Relaxed surfaces of La9ThN5Al2 (P4/mmm)

Miller indices refer to the conventional cell with roughly a = 5.1 Å, c = 15.2 Å. A slab's termination, or an adsorbate's site, needn't be the most stable one. Unless it was free, the lattice is the bulk crystal's, which may come from another functional.

A (001) slab with La5N4Th beyond the crystal's formula (Al2La14N9Th2), relaxed in PBEsol:
27
Lattice="5.1009 0 0 0 5.1009 0 0 0 35.9388" pbc="T T F"
La 2.55 0 7.871
La 0 2.55 7.871
N 2.55 2.55 8.067
N 2.55 0 10.312
N 0 2.55 10.312
La 0 0 10.402
Th 2.55 2.55 10.433
N 2.55 2.55 12.935
La 2.55 0 12.996
La 0 2.55 12.996
Al 0 0 15.53
La 2.55 2.55 15.474
La 2.55 0 17.969
La 0 2.55 17.969
N 2.55 2.55 17.969
Al 0 0 20.409
La 2.55 2.55 20.464
La 2.55 0 22.943
La 0 2.55 22.943
N 2.55 2.55 23.004
La 0 0 25.537
Th 2.55 2.55 25.505
N 2.55 0 25.627
N 0 2.55 25.627
N 2.55 2.55 27.872
La 2.55 0 28.068
La 0 2.55 28.068

A (001) slab with La10N6Th2 beyond the crystal's formula (Al4La28N16Th4), relaxed in PBEsol:
52
Lattice="7.2138 0 0 0 7.2138 0 0 0 35.9388" pbc="T T F"
N 3.607 0 8.043
La 1.876 1.731 8.003
La 5.338 1.731 8.003
La 1.876 5.483 8.003
La 5.338 5.483 8.003
La 0 0 10.394
N 1.803 1.804 10.422
N 5.411 1.804 10.422
Th 0 3.607 10.448
La 3.607 3.607 10.394
N 1.803 5.409 10.422
N 5.411 5.409 10.422
Th 3.607 0 10.534
N 0 3.607 12.859
N 3.607 0 13.018
La 1.801 1.806 12.976
La 5.413 1.806 12.976
La 1.801 5.408 12.976
La 5.413 5.408 12.976
La 3.607 0 15.472
La 0 3.607 15.454
Al 0 0 15.558
Al 3.607 3.607 15.558
N 3.607 0 17.969
La 1.802 1.805 17.969
La 5.412 1.805 17.969
N 0 3.607 17.969
La 1.802 5.408 17.969
La 5.412 5.408 17.969
Al 0 0 20.381
Al 3.607 3.607 20.381
La 3.607 0 20.466
La 0 3.607 20.485
N 3.607 0 22.92
La 1.801 1.806 22.963
La 5.413 1.806 22.963
La 1.801 5.408 22.963
La 5.413 5.408 22.963
N 0 3.607 23.08
Th 3.607 0 25.404
La 0 0 25.545
N 1.803 1.804 25.516
N 5.411 1.804 25.516
Th 0 3.607 25.491
La 3.607 3.607 25.545
N 1.803 5.409 25.516
N 5.411 5.409 25.516
N 3.607 0 27.895
La 1.876 1.731 27.936
La 5.338 1.731 27.936
La 1.876 5.483 27.936
La 5.338 5.483 27.936

A (001) slab with La5N2Th beyond the crystal's formula (Al2La14N7Th2), relaxed in PBEsol:
25
Lattice="5.1009 0 0 0 5.1009 0 0 0 35.9388" pbc="T T F"
La 2.55 0 8.168
La 0 2.55 8.168
La 0 0 10.432
N 2.55 0 10.501
N 0 2.55 10.501
Th 2.55 2.55 10.52
N 2.55 2.55 12.934
La 2.55 0 13.003
La 0 2.55 13.003
La 2.55 2.55 15.464
Al 0 0 15.572
La 2.55 0 17.969
La 0 2.55 17.969
N 2.55 2.55 17.969
Al 0 0 20.367
La 2.55 2.55 20.474
La 2.55 0 22.936
La 0 2.55 22.936
N 2.55 2.55 23.004
N 2.55 0 25.437
N 0 2.55 25.437
Th 2.55 2.55 25.418
La 0 0 25.506
La 2.55 0 27.771
La 0 2.55 27.771

A (001) slab with Al2La4N beyond the crystal's formula (Al4La13N6Th), relaxed in PBEsol:
24
Lattice="5.1009 0 0 0 5.1009 0 0 0 35.7216" pbc="T T F"
La 2.55 2.55 7.933
Al 0 0 8.349
N 2.55 2.55 10.196
La 2.55 0 10.365
La 0 2.55 10.365
Al 0 0 12.831
La 2.55 2.55 12.806
La 2.55 0 15.263
La 0 2.55 15.263
N 2.55 2.55 15.357
La 0 0 17.861
N 2.55 0 17.861
N 0 2.55 17.861
Th 2.55 2.55 17.861
N 2.55 2.55 20.365
La 2.55 0 20.458
La 0 2.55 20.458
Al 0 0 22.89
La 2.55 2.55 22.915
La 2.55 0 25.357
La 0 2.55 25.357
N 2.55 2.55 25.526
Al 0 0 27.372
La 2.55 2.55 27.789

A (001) slab with Al2La8N3 beyond the crystal's formula (Al4La17N8Th), relaxed in PBEsol:
30
Lattice="5.1009 0 0 0 5.1009 0 0 0 40.8691" pbc="T T F"
La 2.55 0 7.877
La 0 2.55 7.877
N 2.55 2.55 7.929
Al 0 0 10.248
La 2.55 2.55 10.398
La 2.55 0 12.883
La 0 2.55 12.883
N 2.55 2.55 12.871
Al 0 0 15.302
La 2.55 2.55 15.357
La 2.55 0 17.838
La 0 2.55 17.838
N 2.55 2.55 17.941
La 0 0 20.435
N 2.55 0 20.435
N 0 2.55 20.435
Th 2.55 2.55 20.435
N 2.55 2.55 22.928
La 2.55 0 23.031
La 0 2.55 23.031
La 2.55 2.55 25.512
Al 0 0 25.568
La 2.55 0 27.986
La 0 2.55 27.986
N 2.55 2.55 27.998
La 2.55 2.55 30.471
Al 0 0 30.621
N 2.55 2.55 32.94
La 2.55 0 32.992
La 0 2.55 32.992

A (001) slab with Al2La8N2 beyond the crystal's formula (Al6La26N12Th2), relaxed in PBEsol:
46
Lattice="5.1009 0 0 0 10.2018 0 0 0 35.7216" pbc="T T F"
La 2.55 2.173 7.964
La 2.55 8.029 7.964
Al 0 0 8.432
N 2.55 2.544 10.193
N 2.55 7.658 10.193
La 2.55 5.101 10.263
La 0 2.549 10.407
La 0 7.653 10.407
La 2.55 0 10.622
Al 0 5.101 12.701
Al 0 0 12.849
La 2.55 2.617 12.812
La 2.55 7.584 12.812
La 2.55 0 15.26
La 0 2.551 15.266
La 2.55 5.101 15.283
La 0 7.651 15.266
N 2.55 2.55 15.362
N 2.55 7.651 15.362
La 0 0 17.861
N 2.55 0 17.861
N 0 2.549 17.861
Th 2.55 2.547 17.861
La 0 5.101 17.861
N 2.55 5.101 17.861
N 0 7.653 17.861
Th 2.55 7.654 17.861
N 2.55 2.55 20.36
La 2.55 5.101 20.439
N 2.55 7.651 20.36
La 2.55 0 20.462
La 0 2.551 20.456
La 0 7.651 20.456
Al 0 0 22.873
La 2.55 2.617 22.91
La 2.55 7.584 22.91
Al 0 5.101 23.02
La 2.55 0 25.099
La 0 2.549 25.315
La 0 7.653 25.315
N 2.55 2.544 25.529
La 2.55 5.101 25.458
N 2.55 7.658 25.529
Al 0 0 27.289
La 2.55 2.173 27.758
La 2.55 8.029 27.758
